Relaxed structures: amorphous SiO2/HfO2 with an oxide layer of 50% Ga and 50% Ra

Each slab has the added oxide between SiO2 below and HfO2 above. Learned potentials melted, quenched and relaxed it. DFT then relaxed only its middle, for up to 12 steps.

A slab (Ga4Hf24O106Ra4Si24), relaxed in r2SCAN:
162
Lattice="10.5 0 0 0 10.5 0 0 0 29" pbc="T T F"
O 3.003 5.303 5.024
O 2.218 7.992 5.058
O 0.328 6.162 5.258
O 0.389 10.054 5.295
O 3.007 0.001 5.587
O 3.948 2.685 5.578
Si 1.937 6.441 5.563
O 8.006 0.011 5.716
O 5.602 4.932 5.805
O 9.13 8.247 5.784
Si 1.809 9.397 5.82
Si 4.059 4.326 5.87
O 8.254 5.712 6.022
Si 9.542 6.713 6.136
Si 9.46 9.825 6.079
Si 3.913 1.186 6.297
O 5.473 0.71 6.453
Si 6.841 5.403 6.802
Si 6.946 0.243 6.959
O 2.064 6.485 7.188
O 3.537 4.511 7.351
O 1.465 8.93 7.383
O 6.519 6.773 7.625
O 9.767 10.467 7.569
O 3.166 1.264 7.742
O 10.076 6.903 7.662
O 6.835 9.361 7.829
O 7.665 1.368 7.91
O 7.048 4.171 7.857
Si 1.074 7.456 8.023
Si 9.141 1.09 8.585
Si 6.793 7.977 8.684
O 10.055 2.446 8.82
O 5.005 3.16 8.941
Si 3.584 3.91 8.88
Si 3.098 1.108 9.325
Si 6.441 3.749 9.267
O 2.688 2.721 9.546
O 1.232 7.361 9.598
O 8.088 7.726 9.65
O 5.498 8.232 9.64
O 4.422 0.271 9.701
O 8.969 0.382 10.034
O 0.569 4.762 9.997
O 3.49 5.099 9.981
O 1.878 0.349 10.106
O 6.389 5.125 10.137
O 7.091 2.62 10.208
Si 10.417 3.267 10.244
Si 5.053 9.519 10.583
Si 0.77 6.242 10.663
O 6.498 10.235 11.014
O 9.137 3.673 11.167
Si 8.473 7.591 11.226
Si 8.037 0.023 11.301
O 0.696 2.33 11.275
O 9.928 6.83 11.401
Si 1.552 0.987 11.569
Si 7.805 2.904 11.639
Si 3.34 5.262 11.593
Si 6.361 5.427 11.722
O 2.017 6.256 11.739
O 4.253 9.114 11.858
O 8.605 9.084 11.899
O 7.343 6.696 12.006
O 4.816 5.726 12.176
O 2.975 1.446 12.251
O 8.016 1.395 12.266
O 2.838 4.044 12.494
O 6.942 4.052 12.457
O 0.723 0.092 12.629
Si 3.139 2.681 13.367
Ra 5.243 0.039 13.862
O 4.58 2.735 13.992
Ra 1.058 7.639 14.063
O 1.919 2.386 14.414
Hf 0.888 0.601 14.559
O 2.432 9.794 14.901
O 9.831 1.724 15.131
O 10.295 5.929 15.353
O 10.36 9.611 15.572
O 7.497 10.022 15.667
Ra 5.767 4.605 15.757
O 6.88 2.171 15.881
Ga 8.366 1.115 16.013
O 7.327 7.026 16.21
O 4.058 0.819 16.265
O 4.892 8.568 16.323
Ga 8.902 6.163 16.395
Ra 0.605 3.669 16.586
Hf 3.253 9.601 16.741
Ga 5.533 1.556 16.925
O 8.193 4.47 16.939
Hf 6.797 8.767 16.994
O 1.702 8.262 17.317
Hf 10.48 9.658 17.52
O 1.563 0.47 17.556
O 9.26 0.988 17.782
O 4.913 2.948 17.884
O 6.131 0.187 18.008
O 9.468 6.315 18.23
O 8.695 8.814 18.178
O 2.252 5.733 18.431
O 2.078 2.824 18.859
Hf 8.165 4.79 18.868
O 5.998 5.144 18.859
O 6.091 8.361 19.015
O 3.405 9.555 19.007
O 9.863 3.652 19.221
Hf 2.184 7.628 19.253
Hf 2.21 0.951 19.381
O 0.498 8.882 19.478
Hf 9.049 1.841 19.616
O 7.384 3.091 19.656
Hf 5.313 3.32 19.729
Ga 5.673 6.735 19.718
Hf 9.389 7.648 19.696
Hf 5.607 10.155 19.778
Hf 1.957 4.499 19.883
O 0.382 1.087 20.229
O 4.2 1.242 20.176
O 7.645 6.471 20.218
O 3.91 6.921 20.211
O 7.378 0.617 20.296
O 0.595 6.388 20.273
O 3.807 4.292 20.448
O 2.18 2.534 21.88
O 5.677 2.535 21.876
O 9.178 2.536 21.877
O 2.18 7.782 21.863
O 5.683 7.785 21.862
O 9.187 7.782 21.86
O 2.181 0.007 22.067
O 5.68 0.009 22.071
O 9.183 0.009 22.064
O 2.183 5.252 22.062
O 5.681 5.255 22.055
O 9.182 5.255 22.06
Hf 0.433 6.37 22.343
Hf 3.932 6.371 22.342
Hf 7.432 6.373 22.341
Hf 0.431 1.123 22.359
Hf 3.93 1.124 22.363
Hf 7.432 1.124 22.36
Hf 9.183 9.031 23.448
Hf 2.182 3.787 23.461
Hf 5.681 3.791 23.456
Hf 9.18 3.788 23.459
Hf 2.181 9.031 23.451
Hf 5.682 9.033 23.452
O 0.427 2.489 23.833
O 3.933 2.492 23.836
O 7.429 2.494 23.832
O 0.431 7.734 23.819
O 3.935 7.739 23.814
O 7.434 7.74 23.814
O 0.432 4.932 23.877
O 3.933 4.936 23.877
O 7.428 4.938 23.875
O 0.431 10.176 23.88
O 3.928 10.18 23.886
O 7.434 10.18 23.881

A slab (Ga4Hf24O106Ra4Si24), relaxed in r2SCAN:
162
Lattice="10.5 0 0 0 10.5 0 0 0 29" pbc="T T F"
O 7.656 1.917 5.231
O 2.867 2.865 5.196
O 5.545 3.432 5.162
O 0.218 3.483 5.157
O 0.972 0.906 5.294
O 0.403 8.743 5.351
O 8.999 10.304 5.35
O 10.279 6.094 5.468
O 8.203 4.44 5.567
Si 1.363 2.436 5.684
Si 7.058 3.302 5.779
Si 9.795 4.607 5.918
O 2.228 7.192 5.88
Si 0.024 10.211 5.872
Si 4.264 2.882 6.042
Si 7.805 0.562 6.096
Si 0.621 7.326 6.091
O 6.435 10.212 6.091
O 4.045 9.175 6.341
O 4.459 1.349 6.57
Si 3.308 7.849 6.889
Si 5.028 10.358 6.874
O 4.31 6.599 7.179
O 1.403 2.57 7.306
O 6.815 3.069 7.35
O 4.238 3.925 7.299
O 10.083 4.404 7.529
O 0.079 10.281 7.51
O 8.265 0.832 7.641
O 2.075 5.135 7.711
O 0.199 7.421 7.675
Si 3.682 5.298 7.933
Si 1.043 3.939 8.105
O 2.537 8.238 8.278
O 5.268 10.115 8.453
Si 9.358 0.05 8.562
Si 6.163 3.006 8.89
O 8.807 9.086 8.907
Si 1.187 7.714 8.973
O 6.574 4.547 9.165
O 4.576 2.738 9.346
O 4.127 5.512 9.459
O 0.642 3.774 9.685
O 8.142 6.746 9.702
O 9.853 0.956 9.778
Si 5.423 9.42 9.904
O 6.813 1.956 10.008
O 1.482 6.485 9.95
O 4.636 8.02 9.99
O 0.772 8.914 10.023
Si 7.399 5.41 10.201
Si 8.256 8.292 10.166
O 2.469 1.574 10.531
O 6.867 8.991 10.476
Si 4.694 6.521 10.577
Si 3.665 2.637 10.726
O 8.557 4.386 10.713
Ga 0.744 1.216 10.897
Si 10.157 4.164 10.92
O 5.043 0.075 10.95
O 6.16 5.974 11.155
Si 6.005 1.339 11.329
O 3.039 3.979 11.371
O 9.184 8.419 11.505
Si 0.267 8.91 11.57
O 4.867 2.378 11.85
O 10.396 2.783 11.849
O 0.071 5.414 11.845
Ga 1.794 6.285 11.759
O 3.737 6.496 11.881
O 0.532 10.381 12.171
O 6.987 0.985 12.534
O 0.89 7.765 12.55
Ga 3.767 4.793 12.834
Si 9.964 2.904 13.484
O 8.958 4.166 13.52
O 2.142 5.368 13.47
Hf 9.753 6.468 13.613
O 9.092 1.598 13.836
O 7.799 6.506 13.757
Si 7.477 1.248 14.077
O 5.049 4.687 14.056
Hf 7.039 4.676 14.142
O 0.746 2.897 14.418
O 6.808 2.621 14.651
O 9.94 7.962 14.941
O 7.521 10.496 15.035
O 10.364 5.509 15.199
Ra 0.118 10.428 15.256
Hf 1.733 4.65 15.366
O 3.318 3.269 15.835
O 6.888 4.907 16.033
Ra 7.059 8.2 16.116
O 2.075 6.347 16.286
Hf 5.174 3.761 16.445
Hf 0.271 7.139 16.654
O 2.649 0.128 16.844
O 1.078 3.825 17.076
Hf 2.138 2.11 17.202
Ra 8.899 3.333 17.381
O 0.293 1.391 17.641
O 9.827 8.76 17.577
O 5.554 2.301 17.697
O 9.685 5.907 17.723
O 4.674 5.023 17.812
O 4.899 8.833 17.926
O 1.655 7.94 18.329
Hf 3.022 9.442 18.345
O 7.209 7.53 18.883
O 2.413 2.336 19.073
Ga 8.543 6.285 19.098
O 7.448 4.825 19.208
Ra 1.779 5.202 19.343
O 6.799 0.169 19.421
Hf 0.083 8.887 19.443
Hf 5.43 1.551 19.573
Hf 5.584 5.27 19.591
Hf 5.943 8.843 19.614
O 1.653 10.207 19.599
Hf 0.534 1.565 19.696
O 10.041 3.263 19.967
O 4.294 10.426 19.97
O 9.68 0.053 20.115
O 4.781 3.505 20.149
O 4.675 7.019 20.124
O 9.805 7.096 20.143
O 0.544 1.729 21.763
O 5.793 1.728 21.762
O 0.546 5.23 21.765
O 5.796 5.23 21.764
O 0.545 8.729 21.763
O 5.796 8.729 21.764
O 3.267 1.727 21.958
O 8.517 1.726 21.957
O 3.266 5.225 21.959
O 8.518 5.226 21.959
O 3.268 8.724 21.959
O 8.517 8.726 21.959
Hf 4.381 3.475 22.247
Hf 9.632 3.475 22.247
Hf 4.382 6.976 22.248
Hf 9.631 6.977 22.247
Hf 4.38 10.476 22.246
Hf 9.631 10.476 22.246
Hf 1.795 1.725 23.347
Hf 7.044 1.724 23.347
Hf 1.795 5.224 23.349
Hf 7.046 5.224 23.349
Hf 1.796 8.723 23.349
Hf 7.045 8.724 23.347
O 0.499 3.478 23.721
O 5.75 3.478 23.719
O 0.498 6.98 23.723
O 5.748 6.979 23.722
O 0.499 10.478 23.72
O 5.748 10.48 23.72
O 2.941 3.474 23.773
O 8.191 3.474 23.771
O 2.94 6.972 23.771
O 8.19 6.974 23.771
O 2.941 10.474 23.769
O 8.191 10.474 23.77

A slab (Ga4Hf24O106Ra4Si24), relaxed in r2SCAN:
162
Lattice="10.5 0 0 0 10.5 0 0 0 29" pbc="T T F"
O 1.528 5.65 5.122
O 10.086 7.745 5.222
O 2.357 2.89 5.324
O 7.409 8.107 5.31
O 4.692 8.739 5.263
O 2.846 0.21 5.371
O 0.362 1.265 5.398
O 3.949 4.829 5.747
O 2.122 8.178 5.742
Si 0.961 7.053 5.804
O 8.904 10.155 5.791
Si 1.901 1.433 5.886
Si 2.369 4.428 5.877
Si 8.849 8.543 5.943
O 8.444 2.309 6.023
O 6.804 4.389 6.036
Si 3.306 9.261 5.97
Si 5.981 8.136 6.074
Si 9.491 1.085 6.243
Si 5.364 5.053 6.517
O 5.612 6.641 6.557
Si 8.04 3.655 6.846
O 9.398 4.539 7.098
O 1.598 4.3 7.333
O 0.579 6.617 7.321
O 6.166 9.104 7.381
O 1.927 1.31 7.518
O 8.875 8.168 7.517
O 3.611 9.394 7.569
O 9.86 1.13 7.83
Si 0.256 5.11 7.836
O 5.057 4.369 7.948
O 7.438 3.297 8.324
Si 4.966 9.235 8.46
Si 0.757 1.27 8.635
Si 6.05 3.76 9.08
Si 8.783 8.083 9.097
O 0.23 4.839 9.406
O 4.737 7.887 9.379
O 7.643 7.009 9.471
O 0.728 10.354 9.465
O 5.154 10.448 9.484
O 10.178 7.443 9.565
O 5.288 2.526 9.738
O 1.022 2.32 9.823
O 8.722 9.508 9.904
O 2.199 7.85 10.079
O 6.388 4.864 10.237
Si 3.674 7.277 10.422
Si 5.476 1.126 10.565
O 3.624 5.628 10.594
Si 10.081 10.091 10.581
Si 7.49 5.955 10.7
Si 0.758 7.592 10.73
Si 10.372 4.928 10.974
O 8.776 5.027 11.043
O 6.832 1.079 11.34
Si 0.634 2.106 11.391
O 9.934 0.968 11.45
O 0.649 6.223 11.579
O 0.247 8.928 11.554
O 4.246 1.251 11.698
O 0.207 3.591 11.85
O 7.324 6.835 12.029
O 3.921 7.463 12.046
Si 3.803 5.801 12.247
O 1.752 1.511 12.389
O 5.135 5.176 12.902
Si 3.262 1.275 12.959
Ra 6.66 2.768 13.227
O 2.627 5.228 13.185
Si 7.859 6.647 13.588
O 9.359 7.003 13.917
O 3.45 0.105 14.036
O 3.569 2.522 14.052
O 7.504 5.119 14.119
Ra 10.421 9.322 14.318
O 6.704 7.423 14.468
Ga 3.297 4.291 14.6
Ga 5.62 5.906 14.58
O 9.178 1.517 15.417
O 4.162 6.845 15.378
O 5.022 4.314 15.46
O 5.848 0.943 15.56
Hf 3.814 1.171 15.797
O 2.104 4.709 15.915
O 1.784 0.722 16.058
Ra 9.231 4.954 16.16
O 1.616 8.398 16.152
Ga 7.517 1.371 16.291
Ga 0.205 1.564 16.415
O 8.804 9.03 16.381
Hf 2.591 6.713 16.497
Ra 5.967 8.718 16.636
O 7.216 3.088 16.799
O 3.658 2.723 17.247
O 0.41 2.997 17.546
Hf 5.579 4.025 17.452
O 3.845 0.068 17.572
O 6.844 5.611 17.553
O 0.862 5.841 17.712
Hf 1.973 9.598 17.785
O 0.155 0.38 17.912
O 7.589 0.365 17.852
O 3.814 5.358 17.871
Hf 2.105 4.077 18.041
O 3.141 7.88 18.156
Hf 9.187 9.395 18.206
O 0.535 8.49 18.791
O 8.702 7.612 18.928
O 5.607 2.604 18.99
O 5.734 7.669 19.232
Hf 3.899 1.298 19.31
Hf 7.238 6.318 19.392
Hf 0.163 6.608 19.423
Hf 7.273 1.509 19.49
Hf 0.159 1.721 19.494
O 2.119 2.627 19.489
O 8.947 2.625 19.476
Hf 4.071 6.617 19.471
O 2.24 0.023 19.735
O 5.546 0.249 19.942
O 5.533 5.185 19.913
O 9.111 5.364 19.892
O 2.042 5.479 19.87
O 9.067 0.112 19.958
O 0.322 1.268 21.536
O 3.822 1.267 21.538
O 7.325 1.27 21.537
O 0.325 6.516 21.535
O 3.823 6.517 21.533
O 7.323 6.519 21.535
O 0.327 3.991 21.732
O 3.825 3.99 21.733
O 7.325 3.992 21.731
O 0.329 9.242 21.733
O 3.826 9.24 21.733
O 7.325 9.242 21.732
Hf 2.076 5.105 22.02
Hf 5.575 5.106 22.019
Hf 9.076 5.106 22.018
Hf 2.078 10.356 22.023
Hf 5.576 10.356 22.022
Hf 9.077 10.355 22.02
Hf 0.326 2.519 23.121
Hf 3.826 2.52 23.122
Hf 7.326 2.52 23.121
Hf 0.327 7.769 23.12
Hf 3.825 7.768 23.12
Hf 7.324 7.77 23.12
O 2.074 1.228 23.492
O 5.575 1.227 23.492
O 9.076 1.223 23.493
O 2.076 3.668 23.55
O 5.576 3.668 23.547
O 9.076 3.665 23.543
O 2.078 6.477 23.489
O 5.574 6.476 23.49
O 9.074 6.474 23.49
O 5.575 8.917 23.548
O 9.076 8.914 23.543
O 2.076 8.917 23.552

A slab (Ga4Hf24O106Ra4Si24), relaxed in r2SCAN:
162
Lattice="10.5 0 0 0 10.5 0 0 0 29" pbc="T T F"
O 2.196 9.582 5.024
O 3.457 1.497 5.163
O 4.907 9.695 5.183
O 2.229 6.995 5.309
O 3.56 4.339 5.406
O 10.252 8.343 5.54
Si 3.481 10.419 5.594
Si 1.383 8.343 5.743
O 7.583 8.795 5.794
Si 3.714 2.834 6.093
Si 2.72 5.62 6.073
O 10.402 2.577 6.304
Si 6.082 9.27 6.259
O 9.355 0.16 6.379
O 1.267 4.969 6.394
Si 9.071 9.065 6.45
O 5.261 2.635 6.613
O 6.335 0.138 7.074
Si 0.986 3.529 7.068
O 5.471 8.047 7.123
Si 9.438 1.567 7.16
O 2.467 2.821 7.19
O 3.37 10.364 7.235
O 7.912 2.169 7.313
O 3.667 6.087 7.319
O 1.453 8.596 7.349
Si 6.341 1.71 7.43
O 9.073 8.654 8.039
Si 4.519 7.212 8.132
Si 2.511 9.425 8.253
O 0.241 3.894 8.441
O 10.253 1.353 8.554
O 9.43 6.233 8.779
O 3.45 8.221 8.843
O 5.835 1.918 8.954
O 5.282 6.412 9.288
Si 8.954 7.703 9.33
Si 9.787 4.722 9.427
O 1.663 10.118 9.407
O 8.322 4.043 9.71
O 7.413 7.655 9.721
Si 0.613 0.795 9.752
O 4.35 3.965 10.127
Si 5.172 2.579 10.261
O 1.571 1.919 10.389
Si 6.262 6.851 10.49
O 9.891 0.321 10.682
O 9.624 8.292 10.732
O 4.188 1.46 10.941
O 0.055 4.445 10.868
Si 7.516 4.081 11.129
O 6.43 2.9 11.264
O 6.825 5.539 11.281
Si 2.732 1.862 11.539
Ga 3.481 4.743 11.536
O 2.558 6.368 11.497
O 5.547 7.823 11.516
Si 9.501 9.629 11.67
Si 10.178 3.611 12.23
O 2.741 3.266 12.291
O 8.567 3.852 12.352
O 8.076 9.939 12.425
O 2.277 0.742 12.647
O 10.441 2.041 12.602
O 0.1 9.822 12.881
Si 2.957 6.713 13.022
Ga 5.455 8.209 13.232
Si 0.773 0.812 13.298
O 4.042 5.496 13.284
O 0.467 4.336 13.423
O 9.483 6.635 13.508
O 3.65 8.061 13.635
Si 7.319 0.02 13.764
O 5.793 9.953 13.795
O 7.329 1.631 13.961
Si 0.232 5.751 14.111
O 1.632 6.577 14.052
O 6.721 7.384 14.361
O 0.853 0.81 14.885
Ga 6.364 2.824 14.871
Hf 8.17 6.061 14.945
O 7.127 4.421 14.991
O 8.034 9.931 15.136
Ra 0.172 8.753 15.468
O 10.081 5.479 15.579
Ra 3.611 10.435 15.638
Ga 7.005 8.613 15.89
O 5.072 2.525 16.037
Ra 4.016 5.704 15.958
O 8.314 7.402 16.531
O 5.349 8.268 16.511
O 2.232 7.685 16.644
Ra 9.204 2.175 16.776
O 0.761 0.852 17.922
O 6.895 1.299 17.903
O 6.84 4.055 17.998
O 3.645 1.353 18.093
O 0.429 3.65 18.139
O 3.52 3.907 18.149
O 7.228 9.245 18.144
Hf 5.42 2.577 18.191
O 0.097 8.645 18.322
O 3.659 9.279 18.339
Hf 2.104 7.865 18.541
Hf 5.411 8.158 18.53
Hf 1.949 2.378 18.578
Hf 8.697 7.845 18.623
O 4.031 6.694 18.761
O 9.189 5.991 19.059
O 6.831 6.852 19.192
O 1.653 6.139 19.489
Hf 7.226 0.233 19.641
O 9.045 1.003 19.576
Hf 0.12 4.772 19.724
Hf 7.29 4.946 19.674
Hf 0.209 10.388 19.667
Hf 3.724 0.135 19.838
Hf 3.51 5.045 19.775
O 5.426 1.337 19.942
O 1.918 1.145 20.148
O 5.375 4.126 20.165
O 8.865 9.03 20.242
O 1.933 9.109 20.24
O 5.441 9.257 20.226
O 1.949 3.736 20.276
O 8.878 3.82 20.302
O 0.161 5.058 21.906
O 3.66 5.057 21.907
O 7.162 5.059 21.906
O 0.16 10.307 21.888
O 3.657 10.306 21.887
O 7.159 10.306 21.89
O 0.162 2.535 22.097
O 3.665 2.533 22.096
O 7.164 2.535 22.098
O 0.161 7.78 22.089
O 3.662 7.781 22.091
O 7.161 7.78 22.09
Hf 1.914 3.649 22.392
Hf 5.413 3.649 22.393
Hf 8.912 3.651 22.392
Hf 1.911 8.898 22.372
Hf 5.412 8.897 22.372
Hf 8.912 8.896 22.373
Hf 0.163 1.06 23.476
Hf 3.663 1.059 23.475
Hf 7.163 1.06 23.477
Hf 0.161 6.316 23.485
Hf 3.661 6.317 23.486
Hf 7.161 6.317 23.487
O 1.913 10.272 23.841
O 5.41 10.271 23.839
O 8.915 10.27 23.84
O 1.913 2.21 23.912
O 5.415 2.21 23.915
O 8.913 2.209 23.914
O 1.909 5.025 23.861
O 5.411 5.025 23.861
O 8.91 5.025 23.861
O 1.91 7.466 23.906
O 5.411 7.467 23.908
O 8.911 7.466 23.907

A slab (Ga4Hf24O106Ra4Si24), relaxed in r2SCAN:
162
Lattice="10.5 0 0 0 10.5 0 0 0 30" pbc="T T F"
O 2.8 1.732 5.498
O 3.78 4.45 5.591
O 2.109 9.531 5.731
O 5.702 6.305 5.846
O 2.849 6.98 5.923
Si 4.111 5.93 6.242
Si 3.501 2.99 6.28
O 8.087 7.658 6.317
Si 2.239 0.499 6.429
O 0.204 7.961 6.629
Si 1.842 8.138 6.572
O 8.111 5.045 6.719
Si 7.133 6.383 6.718
O 4.866 2.257 6.771
O 9.102 10.183 6.834
O 0.777 1.049 6.856
O 8.94 2.442 7.143
Si 9.228 8.556 7.086
Si 9.775 1.052 7.443
O 2.535 3.349 7.545
O 3.264 0.193 7.71
Si 8.142 3.76 7.744
O 4.159 5.885 7.866
O 6.579 3.515 8.022
O 2.259 8.384 8.141
Si 5.511 2.351 8.245
O 6.653 6.576 8.261
O 4.837 8.443 8.275
Si 3.508 9.333 8.604
Si 5.133 6.892 8.709
O 8.918 8.432 8.677
O 6.283 1.079 8.89
O 9.939 0.973 9.063
Si 2.794 3.078 9.114
O 4.367 2.756 9.314
O 8.663 4.085 9.255
O 1.939 1.787 9.552
O 2.439 4.363 10.024
Si 8.186 8.733 10.071
Si 0.488 1.464 10.178
O 4.85 6.443 10.207
Si 7.062 0.961 10.325
O 3.328 9.219 10.266
O 8.176 10.319 10.279
O 6.591 8.326 10.353
Si 7.998 3.892 10.714
O 7.8 2.294 10.844
O 6.474 4.441 10.945
O 0.072 2.795 10.952
O 2.385 6.772 11.136
O 0.479 0.227 11.166
Si 2.5 5.194 11.415
Si 5.41 5.566 11.412
O 6.021 0.604 11.485
O 8.592 7.974 11.498
Si 2.915 8.261 11.597
O 8.989 4.53 11.83
Si 6.974 7.924 11.924
O 4.045 4.931 12.084
Si 10.393 3.743 12.244
O 1.251 4.667 12.339
O 6.326 6.512 12.386
O 1.613 8.845 12.383
Si 1.113 10.354 12.588
O 4.043 8.132 12.746
O 2.366 0.853 12.866
Si 6.285 0.168 13.021
O 6.588 9.059 13.013
O 10.037 2.929 13.576
O 4.927 0.735 13.674
O 10.487 10.468 13.737
O 7.481 0.914 13.84
Si 3.359 0.833 14.169
Ga 9.361 1.344 14.157
Ra 5.765 3.482 14.395
O 3.266 2.282 14.843
Hf 4.449 8.332 14.804
O 3.084 9.973 14.976
O 5.895 6.951 15.521
O 5.818 9.527 15.628
O 9.029 1.361 15.934
O 4.314 4.596 16.049
O 3.331 7.439 16.13
O 8.386 9.051 16.211
Hf 7.302 0.29 16.269
Ga 2.964 3.376 16.321
Ra 0.625 9.414 16.299
O 1.334 4.137 16.531
O 6.077 1.889 16.575
Ga 4.357 6.144 17.007
Hf 6.874 7.965 16.956
Ra 8.869 3.606 17.495
O 0.574 7.135 17.454
Ga 1.48 5.573 17.633
O 3.441 2.32 17.723
O 6.589 9.942 18.046
O 8.132 6.779 18.099
O 5.544 6.893 18.211
Hf 5.293 1.498 18.465
O 3.174 5.518 18.47
O 0.686 0.497 18.561
O 3.888 0.135 18.894
O 7.39 1.702 18.905
O 0.105 5.121 18.878
Hf 2.334 1.338 19.162
Hf 9.938 7.192 19.164
O 9.074 9.062 19.283
O 7.106 4.39 19.382
O 4.959 3.022 19.836
Hf 6.949 6.328 19.819
O 2.026 3.137 20.086
O 0.888 8.249 20.07
Ra 3.667 8.289 20.131
Hf 7.312 9.987 20.071
Hf 3.674 4.55 20.303
O 6.479 8.251 20.301
Hf 0.101 10.035 20.342
O 9.214 3.146 20.438
Hf 7.219 2.788 20.551
Hf 0.383 4.156 20.565
O 8.91 6.235 20.727
O 5.922 0.833 20.752
O 5.192 5.808 20.833
O 1.866 0.472 20.907
O 8.896 0.519 20.948
O 1.968 5.605 20.937
O 0.196 4.532 22.523
O 3.697 4.531 22.519
O 7.197 4.53 22.521
O 0.195 9.781 22.519
O 3.697 9.779 22.52
O 7.196 9.78 22.521
O 0.196 1.808 22.717
O 3.697 1.807 22.716
O 7.197 1.808 22.717
O 0.198 7.059 22.713
O 3.697 7.058 22.718
O 7.198 7.057 22.717
Hf 1.946 0.695 23.002
Hf 5.447 0.694 23.004
Hf 8.945 0.696 23.004
Hf 1.946 5.945 23.005
Hf 5.447 5.945 23.005
Hf 8.947 5.944 23.005
Hf 0.197 3.281 24.105
Hf 3.697 3.281 24.103
Hf 7.197 3.282 24.105
Hf 0.197 8.53 24.103
Hf 3.697 8.531 24.104
Hf 7.198 8.53 24.104
O 1.946 2.134 24.527
O 5.447 2.135 24.529
O 8.947 2.136 24.529
O 1.95 4.575 24.477
O 5.443 4.575 24.478
O 8.944 4.577 24.479
O 1.946 7.385 24.529
O 5.448 7.385 24.529
O 8.949 7.384 24.529
O 1.945 9.825 24.475
O 5.446 9.825 24.477
O 8.945 9.825 24.477

A slab (Ga4Hf24O106Ra4Si24), relaxed in r2SCAN:
162
Lattice="10.5 0 0 0 10.5 0 0 0 30" pbc="T T F"
O 2.996 5.014 5.36
O 5.246 6.572 5.701
O 5.366 3.873 5.761
Si 4.455 5.193 6.063
O 0.257 4.085 6.324
O 7.318 8.254 6.295
Si 1.819 4.564 6.428
O 7.016 1.911 6.5
O 10.146 8.079 6.649
Si 5.887 7.631 6.786
O 3.101 0.407 6.881
O 2.465 3.141 6.949
Si 5.922 2.995 7.021
O 4.772 8.794 7.038
O 1.563 6.036 7.091
Si 8.675 8.676 7.133
O 8.685 10.321 7.182
Si 8.118 1.306 7.534
Si 0.922 7.451 7.53
O 2.119 8.527 7.467
Si 3.167 1.871 7.629
O 9.255 2.443 7.645
Si 3.418 9.474 7.614
O 4.248 5.209 7.721
O 4.739 2.2 7.777
Si 10.026 3.853 7.778
O 6.521 4.073 8.112
O 9.201 5.213 8.178
O 6.17 6.789 8.159
Si 5.619 5.339 8.631
O 8.483 7.932 8.559
O 7.323 1.287 8.948
O 0.644 3.569 8.932
O 0.328 7.123 9.024
O 2.486 1.594 9.085
Si 9.276 6.598 9.077
O 3.622 9.763 9.217
Si 2.741 0.334 10.054
O 5.542 5.465 10.249
O 1.25 10.278 10.286
Si 7.66 1.014 10.537
Si 0.597 3.797 10.493
O 8.977 6.233 10.613
O 9.276 0.685 10.686
O 1.921 4.559 10.79
O 9.946 8.641 11.067
O 7.215 2.397 11.215
Si 10.429 10.161 11.191
O 3.492 0.87 11.361
O 6.827 10.399 11.352
O 10.043 3.38 11.538
Si 8.949 7.508 11.639
O 7.461 8.014 11.709
Si 5.354 5.551 11.919
O 3.744 5.73 12.091
Si 2.571 4.711 12.3
O 5.843 4.116 12.44
O 3.044 3.213 12.61
Si 7.072 9.346 12.608
Si 3.698 1.742 12.712
Si 6.542 2.712 12.667
O 0.506 10.379 12.709
O 5.923 6.567 12.974
O 9.661 7.07 13.042
O 5.265 1.751 13.101
O 1.36 5.351 13.123
O 8.505 9.658 13.34
Ga 9.482 3.213 13.406
O 5.852 9.194 13.623
O 7.779 2.624 13.706
O 2.749 1.003 13.81
Si 0.092 5.97 13.908
Si 1.131 0.814 13.95
O 0.307 2.159 14.011
O 9.62 4.785 14.293
Hf 10.045 8.91 14.421
Ga 5.471 7.522 14.499
O 0.697 7.107 14.901
O 0.904 10.252 15.136
O 3.723 7.619 15.195
O 3.105 4.677 15.583
Ga 2.491 6.395 15.748
O 6.626 7.223 15.866
O 9.119 9.084 15.996
Ra 4.053 0.016 16.215
Ra 7.968 1.475 16.738
O 5.523 2.235 16.899
Ga 2.316 4.044 17.143
O 6.249 9.809 17.16
O 1.507 5.839 17.254
Hf 7.639 8.346 17.252
O 1.147 2.721 17.453
Ra 5.215 5.926 17.996
Ra 0.491 9.519 18.199
O 9.127 7.244 18.32
O 3.626 3.83 18.538
O 4.033 8.349 18.716
O 8.345 9.64 18.695
O 4.097 0.673 18.811
O 9.687 1.191 18.784
Hf 5.289 2.446 18.809
O 9.349 4.313 18.788
Hf 0.111 6.029 18.932
O 6.605 7.82 18.904
Hf 0.189 2.818 19.272
O 6.613 3.856 19.268
Hf 5.702 9.644 19.29
O 6.684 1.085 19.404
O 1.369 7.38 19.532
O 1.261 4.604 19.782
O 1.886 9.739 20.34
Hf 8.442 0.507 20.359
O 1.757 2.269 20.433
Hf 8.155 7.831 20.393
Hf 3.023 7.98 20.382
Hf 3.038 0.748 20.548
Hf 3.011 4.157 20.506
Hf 8.093 4.507 20.461
O 3.844 6 20.707
O 7.079 6.14 20.707
O 9.619 6.09 20.808
O 4.356 2.569 20.87
O 9.286 2.569 20.898
O 9.609 9.443 20.931
O 7.001 9.467 20.861
O 4.39 9.595 20.967
O 3.137 0.795 22.576
O 8.388 0.795 22.566
O 3.138 4.273 22.575
O 8.389 4.272 22.567
O 3.151 7.783 22.571
O 8.402 7.783 22.562
O 0.418 0.785 22.772
O 5.666 0.785 22.771
O 0.418 4.278 22.773
O 5.667 4.279 22.771
O 0.429 7.782 22.762
O 5.677 7.783 22.759
Hf 9.814 6.03 23.049
Hf 9.814 9.532 23.047
Hf 4.55 2.532 23.062
Hf 9.802 2.531 23.055
Hf 4.562 6.031 23.053
Hf 4.561 9.533 23.055
Hf 7.151 7.781 24.147
Hf 1.892 0.783 24.163
Hf 7.145 0.784 24.154
Hf 1.893 4.278 24.162
Hf 7.145 4.278 24.155
Hf 1.9 7.78 24.156
O 3.188 2.534 24.544
O 8.438 2.533 24.535
O 3.196 6.031 24.526
O 8.446 6.03 24.517
O 3.196 9.534 24.527
O 8.447 9.535 24.516
O 0.744 2.531 24.585
O 5.997 2.533 24.584
O 0.755 6.035 24.58
O 6.006 6.036 24.576
O 0.754 9.528 24.578
O 6.008 9.53 24.577
